Relaxed structures from a DFT study of Cl on P's site in InP (F-43m)

They can include metastable forms, forms that only their symmetry keeps from distorting, and reference structures, such as a clean host or a free molecule. Many lattices were held, and may come from another functional. Learned potentials proposed many of the starting structures, and made any amorphous part.

A supercell with the defect (1 Cl, 108 In and 107 P atoms, charge +2), relaxed in r2SCAN:
216
Lattice="0 0 17.7201 0 17.7203 0 -17.7203 0 0" pbc="T T T"
In -2.95 2.997 0.002
In -5.912 5.914 -0.002
In -14.762 8.855 -0.002
In -11.807 11.809 -0.001
In -0.004 11.771 0.005
In -14.724 14.771 0.004
In -5.951 17.716 0.004
P -4.448 1.495 1.443
P -16.226 13.272 1.445
P -16.226 1.494 1.51
P -10.337 1.481 1.476
P -13.284 4.436 1.484
P -7.391 4.438 1.469
P -1.477 4.454 1.477
P -16.239 7.383 1.476
P -10.337 7.383 1.477
P -4.435 7.384 1.477
P -13.282 10.33 1.47
P -7.389 10.331 1.485
P -1.476 10.312 1.477
P -10.336 13.286 1.477
P -4.447 13.273 1.511
P -13.266 16.243 1.477
P -7.408 16.244 1.477
Cl -1.472 16.24 1.481
In -0.004 2.996 2.95
In -2.948 11.771 2.949
In -5.95 14.772 2.948
In -14.724 17.716 2.95
In -8.874 0.009 2.962
In -11.808 2.957 2.956
In -5.933 2.979 2.96
In -14.763 5.913 2.956
In -8.863 5.91 2.959
In -2.962 5.921 2.961
In -17.711 8.847 2.962
In -11.81 8.857 2.959
In -5.909 8.854 2.958
In -14.741 11.788 2.962
In -8.866 11.811 2.958
In -11.8 14.759 2.962
In -3.134 0.178 3.132
In -17.545 14.59 3.131
P -13.285 1.481 4.435
P -7.383 1.477 4.43
P -1.445 1.493 4.448
P -16.239 4.434 4.435
P -10.337 4.431 4.432
P -4.43 4.43 4.429
P -13.289 7.383 4.432
P -7.384 7.382 4.433
P -1.477 7.384 4.435
P -16.243 10.336 4.431
P -10.337 10.336 4.433
P -4.434 10.334 4.434
P -13.289 13.29 4.43
P -7.386 13.286 4.434
P -1.51 13.272 4.448
P -10.336 16.243 4.435
P -4.447 16.209 4.447
P -16.226 16.275 4.448
In -11.807 0.001 5.911
In -5.93 0.007 5.93
In -14.765 2.956 5.91
In -8.861 2.96 5.911
In -2.961 2.979 5.932
In -17.718 5.913 5.911
In -11.812 5.908 5.91
In -5.911 5.908 5.91
In -14.76 8.859 5.912
In -8.862 8.858 5.91
In -2.958 8.854 5.909
In -17.713 11.79 5.93
In -11.812 11.809 5.911
In -5.91 11.81 5.91
In -14.741 14.758 5.933
In -8.866 14.762 5.91
In -2.948 14.771 5.949
In -0.004 17.715 5.949
P -16.24 1.48 7.388
P -10.336 1.479 7.385
P -4.43 1.477 7.383
P -13.29 4.43 7.382
P -7.385 4.432 7.384
P -1.469 4.438 7.391
P -16.241 7.384 7.385
P -10.337 7.383 7.385
P -4.433 7.383 7.384
P -13.287 10.335 7.385
P -7.383 10.337 7.384
P -1.485 10.331 7.389
P -16.243 13.289 7.384
P -10.337 13.287 7.384
P -4.434 13.286 7.386
P -7.389 16.235 7.389
P -1.476 16.243 7.408
P -13.282 16.25 7.391
In -14.762 0.002 8.866
In -8.864 0.003 8.863
In -2.961 0.009 8.873
In -17.718 2.958 8.866
In -11.813 2.959 8.863
In -5.911 2.96 8.86
In -14.761 5.907 8.863
In -8.863 5.908 8.862
In -2.959 5.91 8.863
In -17.717 8.857 8.864
In -11.812 8.857 8.863
In -5.91 8.859 8.862
In -14.76 11.808 8.861
In -8.861 11.81 8.862
In -2.958 11.811 8.866
In -17.711 14.758 8.874
In -11.81 14.761 8.863
In -5.909 14.762 8.866
P -13.289 1.479 10.337
P -7.385 1.48 10.336
P -1.476 1.481 10.337
P -16.241 4.431 10.337
P -10.338 4.432 10.337
P -4.432 4.431 10.336
P -13.288 7.383 10.337
P -7.385 7.383 10.337
P -1.477 7.383 10.337
P -16.241 10.335 10.336
P -10.337 10.336 10.337
P -4.433 10.336 10.338
P -13.289 13.288 10.337
P -7.384 13.287 10.338
P -1.477 13.285 10.337
P -16.239 16.244 10.337
P -10.337 16.243 10.337
P -4.435 16.244 10.336
In -17.712 0.008 11.802
In -11.81 0.005 11.81
In -5.912 0.002 11.806
In -14.763 2.958 11.809
In -8.863 2.959 11.812
In -2.956 2.957 11.807
In -17.714 5.91 11.81
In -11.813 5.908 11.813
In -5.91 5.908 11.812
In -14.761 8.857 11.813
In -8.862 8.858 11.813
In -2.959 8.857 11.81
In -17.718 11.809 11.807
In -11.812 11.81 11.812
In -5.91 11.81 11.812
In -14.763 14.764 11.808
In -8.863 14.761 11.81
In -2.962 14.759 11.799
P -16.243 1.477 13.29
P -10.338 1.479 13.288
P -4.436 1.482 13.285
P -13.29 4.431 13.29
P -7.383 4.431 13.289
P -1.484 4.437 13.283
P -16.241 7.383 13.289
P -10.338 7.383 13.288
P -4.432 7.384 13.289
P -13.29 10.338 13.29
P -7.384 10.336 13.288
P -1.469 10.329 13.283
P -16.239 13.285 13.285
P -10.337 13.288 13.289
P -4.43 13.291 13.29
P -13.283 16.236 13.284
P -1.477 16.243 13.266
P -7.391 16.251 13.282
In -14.743 0.009 14.742
In -17.712 2.978 14.743
In -2.961 11.788 14.74
In -5.933 14.76 14.741
In -0.003 14.771 14.723
In -2.951 17.718 14.723
In -8.867 0.003 14.761
In -11.809 2.958 14.762
In -5.912 2.957 14.764
In -14.762 5.911 14.762
In -8.863 5.908 14.761
In -2.956 5.913 14.763
In -17.718 8.855 14.762
In -11.813 8.857 14.761
In -5.911 8.86 14.76
In -14.764 11.81 14.764
In -8.861 11.809 14.761
In -11.808 14.764 14.763
P -13.29 1.477 16.243
P -7.389 1.481 16.239
P -1.51 1.495 16.225
P -16.243 4.43 16.243
P -10.338 4.432 16.241
P -4.436 4.435 16.238
P -13.289 7.383 16.241
P -7.385 7.385 16.24
P -1.476 7.383 16.239
P -16.24 10.332 16.24
P -10.336 10.336 16.241
P -4.43 10.337 16.243
P -13.286 13.285 16.239
P -7.383 13.291 16.243
P -1.444 13.272 16.226
P -16.225 16.211 16.225
P -10.337 16.244 16.239
P -4.448 16.277 16.226
In -17.542 0.179 17.541
In -3.133 14.586 17.541
In -11.802 0.008 17.712
In -14.743 2.977 17.711
In -8.867 2.959 17.718
In -17.712 5.918 17.712
In -11.811 5.911 17.715
In -2.961 8.847 17.71
In -8.864 8.857 17.717
In -5.931 11.79 17.713
In -8.874 14.759 17.711
